Relaxed structures from a DFT study of MoH(CO)3 adsorbed on Mo(110)

They can include metastable forms and reference structures, such as a clean host or a free molecule. Learned potentials proposed many of the starting structures, and made any amorphous part.

A slab (C3HMo65O3), relaxed in rev-vdW-DF2 with the first 32 atoms held:
72
Lattice="10.9074 0 0 -3.6358 10.2836 0 0 0 25" pbc="T T F"
Mo 0 0 6
Mo 2.727 0 6
Mo 5.454 0 6
Mo 8.181 0 6
Mo -0.909 2.571 6
Mo 1.818 2.571 6
Mo 4.545 2.571 6
Mo 7.272 2.571 6
Mo -1.818 5.142 6
Mo 0.909 5.142 6
Mo 3.636 5.142 6
Mo 6.363 5.142 6
Mo -2.727 7.713 6
Mo 0 7.713 6
Mo 2.727 7.713 6
Mo 5.454 7.713 6
Mo 0.909 1.285 8.226
Mo 3.636 1.285 8.226
Mo 6.363 1.285 8.226
Mo 9.089 1.285 8.226
Mo 0 3.856 8.226
Mo 2.727 3.856 8.226
Mo 5.454 3.856 8.226
Mo 8.181 3.856 8.226
Mo -0.909 6.427 8.226
Mo 1.818 6.427 8.226
Mo 4.545 6.427 8.226
Mo 7.272 6.427 8.226
Mo -1.818 8.998 8.226
Mo 0.909 8.998 8.226
Mo 3.636 8.998 8.226
Mo 6.363 8.998 8.226
Mo 8.204 0.017 10.445
Mo 1.81 2.537 10.436
Mo 0.884 5.109 10.432
Mo 9.068 5.121 10.437
Mo 5.465 7.74 10.444
Mo 5.48 0.026 10.455
Mo 4.535 2.582 10.475
Mo 7.26 2.583 10.481
Mo 9.995 2.561 10.468
Mo 3.621 5.138 10.461
Mo 6.347 5.154 10.476
Mo -2.71 7.706 10.488
Mo -0.006 7.705 10.458
Mo 2.738 7.728 10.469
Mo -3.606 10.271 10.476
Mo -0.902 10.279 10.47
Mo 0.963 1.269 12.597
Mo 3.646 1.318 12.619
Mo 6.365 1.322 12.594
Mo 9.093 1.264 12.578
Mo -0.023 3.864 12.576
Mo 8.164 3.886 12.6
Mo 1.751 6.358 12.605
Mo 7.245 6.409 12.602
Mo 6.386 8.972 12.607
Mo 0.938 9.093 12.573
Mo 2.725 3.901 12.675
Mo 5.472 3.854 12.657
Mo -0.894 6.41 12.661
Mo 4.546 6.462 12.656
Mo -1.847 8.985 12.72
Mo 3.67 8.99 12.704
C 3.307 5.434 14.102
C 0.563 7.598 14.069
O -0.742 7.641 14.409
H 2.787 9.319 14.388
Mo 2.512 7.521 14.743
O 3.195 5.677 15.389
C 1.573 8.311 16.379
O 0.971 8.787 17.239

A slab (C3HMo65O3), relaxed in rev-vdW-DF2 with the first 32 atoms held:
72
Lattice="10.9074 0 0 -3.6358 10.2836 0 0 0 25" pbc="T T F"
Mo 0 0 6
Mo 2.727 0 6
Mo 5.454 0 6
Mo 8.181 0 6
Mo -0.909 2.571 6
Mo 1.818 2.571 6
Mo 4.545 2.571 6
Mo 7.272 2.571 6
Mo -1.818 5.142 6
Mo 0.909 5.142 6
Mo 3.636 5.142 6
Mo 6.363 5.142 6
Mo -2.727 7.713 6
Mo 0 7.713 6
Mo 2.727 7.713 6
Mo 5.454 7.713 6
Mo 0.909 1.285 8.226
Mo 3.636 1.285 8.226
Mo 6.363 1.285 8.226
Mo 9.089 1.285 8.226
Mo 0 3.856 8.226
Mo 2.727 3.856 8.226
Mo 5.454 3.856 8.226
Mo 8.181 3.856 8.226
Mo -0.909 6.427 8.226
Mo 1.818 6.427 8.226
Mo 4.545 6.427 8.226
Mo 7.272 6.427 8.226
Mo -1.818 8.998 8.226
Mo 0.909 8.998 8.226
Mo 3.636 8.998 8.226
Mo 6.363 8.998 8.226
Mo 0.023 0.02 10.444
Mo 8.204 0.042 10.425
Mo 7.287 2.6 10.434
Mo 0.89 5.112 10.447
Mo -0.017 7.663 10.44
Mo 5.472 0.018 10.454
Mo 1.842 2.547 10.476
Mo -0.899 2.582 10.464
Mo 4.558 2.554 10.486
Mo 3.61 5.133 10.463
Mo 9.063 5.145 10.474
Mo 6.348 5.158 10.48
Mo 2.725 7.711 10.465
Mo 5.451 7.74 10.473
Mo 8.157 7.718 10.482
Mo -0.895 10.272 10.472
Mo 0.945 1.246 12.598
Mo 9.093 1.312 12.571
Mo 2.753 3.789 12.607
Mo 0.005 3.858 12.569
Mo 5.453 3.861 12.585
Mo 8.149 3.87 12.605
Mo -0.979 6.435 12.605
Mo 4.438 6.371 12.622
Mo 0.844 8.911 12.557
Mo -1.831 9.004 12.607
Mo 3.718 9.15 12.648
Mo 3.645 1.308 12.725
Mo 6.398 1.307 12.682
Mo 1.798 6.355 12.736
Mo 7.287 6.408 12.678
Mo 6.375 9.029 12.675
C 2.072 9.768 14.02
C 4.742 7.951 14.089
O 6.031 7.579 14.288
O 5.253 0.726 14.367
H 1.413 6.482 14.598
Mo 2.745 7.81 14.655
C 3.65 6.712 16.125
O 4.208 6.136 16.951

A slab (C3HMo65O3), relaxed in rev-vdW-DF2 with the first 32 atoms held:
72
Lattice="10.9074 0 0 -3.6358 10.2836 0 0 0 25" pbc="T T F"
Mo 0 0 6
Mo 2.727 0 6
Mo 5.454 0 6
Mo 8.181 0 6
Mo -0.909 2.571 6
Mo 1.818 2.571 6
Mo 4.545 2.571 6
Mo 7.272 2.571 6
Mo -1.818 5.142 6
Mo 0.909 5.142 6
Mo 3.636 5.142 6
Mo 6.363 5.142 6
Mo -2.727 7.713 6
Mo 0 7.713 6
Mo 2.727 7.713 6
Mo 5.454 7.713 6
Mo 0.909 1.285 8.226
Mo 3.636 1.285 8.226
Mo 6.363 1.285 8.226
Mo 9.089 1.285 8.226
Mo 0 3.856 8.226
Mo 2.727 3.856 8.226
Mo 5.454 3.856 8.226
Mo 8.181 3.856 8.226
Mo -0.909 6.427 8.226
Mo 1.818 6.427 8.226
Mo 4.545 6.427 8.226
Mo 7.272 6.427 8.226
Mo -1.818 8.998 8.226
Mo 0.909 8.998 8.226
Mo 3.636 8.998 8.226
Mo 6.363 8.998 8.226
Mo 9.991 2.544 10.443
Mo 1.807 2.554 10.446
Mo 3.663 5.183 10.428
Mo 5.488 7.733 10.435
Mo 7.258 10.261 10.441
Mo 2.715 0.008 10.49
Mo 5.429 0.02 10.468
Mo 8.167 0.009 10.47
Mo 4.544 2.571 10.466
Mo 7.262 2.574 10.466
Mo -1.807 5.13 10.477
Mo 0.912 5.134 10.482
Mo 6.367 5.15 10.464
Mo -2.708 7.695 10.47
Mo -0.001 7.712 10.462
Mo 2.743 7.74 10.455
Mo 0.848 1.299 12.638
Mo 6.287 1.307 12.62
Mo 9.11 1.265 12.589
Mo 5.485 3.82 12.626
Mo 8.165 3.837 12.592
Mo 2.819 3.885 12.567
Mo 7.257 6.399 12.61
Mo 1.788 6.537 12.616
Mo -1.796 8.912 12.591
Mo 0.859 9.03 12.638
Mo 3.611 9.015 12.568
Mo 6.354 8.973 12.579
Mo 3.618 1.235 12.743
Mo -0.041 3.798 12.696
Mo -0.902 6.398 12.71
Mo 4.536 6.406 12.659
C 1.649 2.92 14.068
C 3.22 5.658 14.13
H -0.542 4.947 14.228
O 2 1.659 14.4
Mo 1.311 4.806 14.737
O 3.156 5.478 15.419
C 0.475 4.02 16.465
O 0.006 3.486 17.368

A slab (C3HMo65O3), relaxed in rev-vdW-DF2 with the first 32 atoms held:
72
Lattice="10.9074 0 0 -3.6358 10.2836 0 0 0 25" pbc="T T F"
Mo 0 0 6
Mo 2.727 0 6
Mo 5.454 0 6
Mo 8.181 0 6
Mo -0.909 2.571 6
Mo 1.818 2.571 6
Mo 4.545 2.571 6
Mo 7.272 2.571 6
Mo -1.818 5.142 6
Mo 0.909 5.142 6
Mo 3.636 5.142 6
Mo 6.363 5.142 6
Mo -2.727 7.713 6
Mo 0 7.713 6
Mo 2.727 7.713 6
Mo 5.454 7.713 6
Mo 0.909 1.285 8.226
Mo 3.636 1.285 8.226
Mo 6.363 1.285 8.226
Mo 9.089 1.285 8.226
Mo 0 3.856 8.226
Mo 2.727 3.856 8.226
Mo 5.454 3.856 8.226
Mo 8.181 3.856 8.226
Mo -0.909 6.427 8.226
Mo 1.818 6.427 8.226
Mo 4.545 6.427 8.226
Mo 7.272 6.427 8.226
Mo -1.818 8.998 8.226
Mo 0.909 8.998 8.226
Mo 3.636 8.998 8.226
Mo 6.363 8.998 8.226
Mo 4.571 2.6 10.434
Mo 7.316 2.594 10.431
Mo 3.629 5.146 10.45
Mo -0.039 7.693 10.433
Mo 8.151 7.696 10.443
Mo 5.459 0.006 10.478
Mo 8.178 0.013 10.479
Mo -0.874 2.57 10.462
Mo 1.821 2.561 10.468
Mo -1.813 5.138 10.465
Mo 0.91 5.13 10.471
Mo 6.36 5.156 10.462
Mo 2.698 7.706 10.461
Mo 5.439 7.727 10.48
Mo -0.92 10.261 10.459
Mo 7.27 10.282 10.523
Mo 3.634 1.379 12.582
Mo 6.433 1.421 12.618
Mo 0.014 3.79 12.606
Mo 2.711 3.869 12.617
Mo 5.443 3.913 12.585
Mo 8.203 3.861 12.573
Mo -0.928 6.448 12.579
Mo 1.812 6.388 12.589
Mo 4.527 6.401 12.605
Mo 7.264 6.453 12.598
Mo 6.331 8.938 12.636
Mo 0.885 1.271 12.732
Mo 9.099 1.262 12.717
Mo 0.877 8.914 12.682
Mo -1.798 8.992 12.676
Mo 3.566 8.951 12.668
H 5.1 1.915 13.9
C -0.427 10.206 14.128
C 7.419 0.221 14.17
O 5.066 10.087 14.296
O -1.744 10.185 14.425
Mo 5.335 0.014 14.55
C 2.094 8.687 15.745
O 2.344 7.777 16.411

A slab (C3HMo65O3), relaxed in rev-vdW-DF2 with the first 32 atoms held:
72
Lattice="10.9074 0 0 -3.6358 10.2836 0 0 0 25" pbc="T T F"
Mo 0 0 6
Mo 2.727 0 6
Mo 5.454 0 6
Mo 8.181 0 6
Mo -0.909 2.571 6
Mo 1.818 2.571 6
Mo 4.545 2.571 6
Mo 7.272 2.571 6
Mo -1.818 5.142 6
Mo 0.909 5.142 6
Mo 3.636 5.142 6
Mo 6.363 5.142 6
Mo -2.727 7.713 6
Mo 0 7.713 6
Mo 2.727 7.713 6
Mo 5.454 7.713 6
Mo 0.909 1.285 8.226
Mo 3.636 1.285 8.226
Mo 6.363 1.285 8.226
Mo 9.089 1.285 8.226
Mo 0 3.856 8.226
Mo 2.727 3.856 8.226
Mo 5.454 3.856 8.226
Mo 8.181 3.856 8.226
Mo -0.909 6.427 8.226
Mo 1.818 6.427 8.226
Mo 4.545 6.427 8.226
Mo 7.272 6.427 8.226
Mo -1.818 8.998 8.226
Mo 0.909 8.998 8.226
Mo 3.636 8.998 8.226
Mo 6.363 8.998 8.226
Mo 7.239 2.534 10.43
Mo 4.534 2.552 10.448
Mo -1.796 5.188 10.431
Mo -2.711 7.731 10.447
Mo 0.018 7.746 10.424
Mo 1.793 10.261 10.428
Mo 2.711 0.011 10.468
Mo 10.893 0.013 10.479
Mo -0.902 2.563 10.475
Mo 1.801 2.578 10.473
Mo 3.656 5.118 10.468
Mo 6.376 5.134 10.511
Mo 0.91 5.153 10.477
Mo 2.743 7.702 10.463
Mo 5.491 7.699 10.474
Mo 4.534 10.278 10.482
Mo 8.246 3.81 12.52
Mo 0.832 1.334 12.63
Mo 3.654 1.295 12.586
Mo 6.308 1.264 12.626
Mo 2.73 3.865 12.604
Mo 1.825 6.441 12.57
Mo -0.903 6.495 12.612
Mo -1.831 8.968 12.584
Mo 0.905 9.005 12.568
Mo 3.626 8.986 12.575
Mo 6.349 8.982 12.611
Mo 9.097 1.224 12.722
Mo 5.427 3.805 12.743
Mo 0.064 3.86 12.713
Mo 4.498 6.452 12.665
Mo 7.316 6.416 12.797
C 7.052 2.833 14.051
C 8.84 5.265 14.071
O 7.516 1.57 14.345
O -0.719 5.234 14.312
C 5.698 5.639 14.258
O 4.691 6.252 14.796
Mo 7.231 4.598 15.018
H 8.011 5.065 16.527

A slab (C3HMo65O3), relaxed in rev-vdW-DF2 with the first 32 atoms held:
72
Lattice="10.9074 0 0 -3.6358 10.2836 0 0 0 25" pbc="T T F"
Mo 0 0 6
Mo 2.727 0 6
Mo 5.454 0 6
Mo 8.181 0 6
Mo -0.909 2.571 6
Mo 1.818 2.571 6
Mo 4.545 2.571 6
Mo 7.272 2.571 6
Mo -1.818 5.142 6
Mo 0.909 5.142 6
Mo 3.636 5.142 6
Mo 6.363 5.142 6
Mo -2.727 7.713 6
Mo 0 7.713 6
Mo 2.727 7.713 6
Mo 5.454 7.713 6
Mo 0.909 1.285 8.226
Mo 3.636 1.285 8.226
Mo 6.363 1.285 8.226
Mo 9.089 1.285 8.226
Mo 0 3.856 8.226
Mo 2.727 3.856 8.226
Mo 5.454 3.856 8.226
Mo 8.181 3.856 8.226
Mo -0.909 6.427 8.226
Mo 1.818 6.427 8.226
Mo 4.545 6.427 8.226
Mo 7.272 6.427 8.226
Mo -1.818 8.998 8.226
Mo 0.909 8.998 8.226
Mo 3.636 8.998 8.226
Mo 6.363 8.998 8.226
Mo 5.472 0.029 10.428
Mo 9.982 2.539 10.442
Mo 9.065 5.086 10.428
Mo 2.746 7.754 10.425
Mo 8.192 0.008 10.464
Mo 1.796 2.561 10.457
Mo 4.531 2.588 10.484
Mo 7.246 2.57 10.469
Mo 0.9 5.138 10.479
Mo 6.337 5.145 10.484
Mo 3.627 5.162 10.481
Mo -2.713 7.702 10.475
Mo 0.012 7.732 10.451
Mo 5.472 7.729 10.452
Mo -3.61 10.259 10.477
Mo -0.896 10.267 10.487
Mo 0.936 1.236 12.605
Mo 3.641 1.303 12.576
Mo 6.341 1.311 12.604
Mo 9.105 1.28 12.566
Mo 2.646 3.82 12.645
Mo 8.126 3.875 12.623
Mo -0.998 6.345 12.577
Mo 7.248 6.448 12.604
Mo 1.884 6.586 12.642
Mo 3.631 9.03 12.572
Mo 6.399 8.961 12.605
Mo 0.004 3.77 12.706
Mo 5.486 3.834 12.669
Mo 4.528 6.452 12.677
Mo -1.804 9.019 12.737
Mo 0.953 9.021 12.671
H -1.205 4.658 13.888
C 0.191 7.274 13.989
C 2.902 5.417 14.15
O 4.152 4.915 14.266
O -0.203 8.53 14.369
Mo 0.91 5.243 14.612
C 1.32 3.457 15.501
O 1.579 2.51 16.118

A slab (C3HMo65O3), relaxed in rev-vdW-DF2 with the first 32 atoms held:
72
Lattice="10.9074 0 0 -3.6358 10.2836 0 0 0 25" pbc="T T F"
Mo 0 0 6
Mo 2.727 0 6
Mo 5.454 0 6
Mo 8.181 0 6
Mo -0.909 2.571 6
Mo 1.818 2.571 6
Mo 4.545 2.571 6
Mo 7.272 2.571 6
Mo -1.818 5.142 6
Mo 0.909 5.142 6
Mo 3.636 5.142 6
Mo 6.363 5.142 6
Mo -2.727 7.713 6
Mo 0 7.713 6
Mo 2.727 7.713 6
Mo 5.454 7.713 6
Mo 0.909 1.285 8.226
Mo 3.636 1.285 8.226
Mo 6.363 1.285 8.226
Mo 9.089 1.285 8.226
Mo 0 3.856 8.226
Mo 2.727 3.856 8.226
Mo 5.454 3.856 8.226
Mo 8.181 3.856 8.226
Mo -0.909 6.427 8.226
Mo 1.818 6.427 8.226
Mo 4.545 6.427 8.226
Mo 7.272 6.427 8.226
Mo -1.818 8.998 8.226
Mo 0.909 8.998 8.226
Mo 3.636 8.998 8.226
Mo 6.363 8.998 8.226
Mo 8.196 0.028 10.434
Mo -0.872 2.596 10.424
Mo 7.288 2.619 10.447
Mo 0.904 5.123 10.441
Mo -0.014 7.671 10.438
Mo 2.71 7.69 10.45
Mo 0.002 0.01 10.471
Mo 1.833 2.559 10.474
Mo 4.556 2.566 10.474
Mo 3.644 5.136 10.518
Mo 6.345 5.17 10.457
Mo 9.081 5.153 10.473
Mo 5.451 7.709 10.466
Mo 8.166 7.715 10.478
Mo -0.909 10.266 10.472
Mo 1.809 10.27 10.451
Mo 0.9 1.268 12.619
Mo 6.414 1.324 12.584
Mo 0 3.843 12.584
Mo 2.678 3.835 12.594
Mo 8.16 3.879 12.556
Mo -0.892 6.409 12.581
Mo 7.198 6.44 12.611
Mo -1.852 8.991 12.605
Mo 3.69 9.004 12.558
Mo 6.374 8.981 12.639
Mo 3.606 1.293 12.702
Mo 9.071 1.258 12.683
Mo 4.546 6.413 12.719
Mo 1.79 6.465 12.69
Mo 0.854 8.936 12.658
Mo 5.402 3.827 12.814
C 2.453 8.204 14.145
H 0.131 9.989 14.095
C 7.966 0.514 14.247
C 5.136 2.06 14.296
O 2.951 6.971 14.396
Mo 5.64 0.002 14.517
O 5.076 3.257 14.795
O 7.615 0.273 15.419
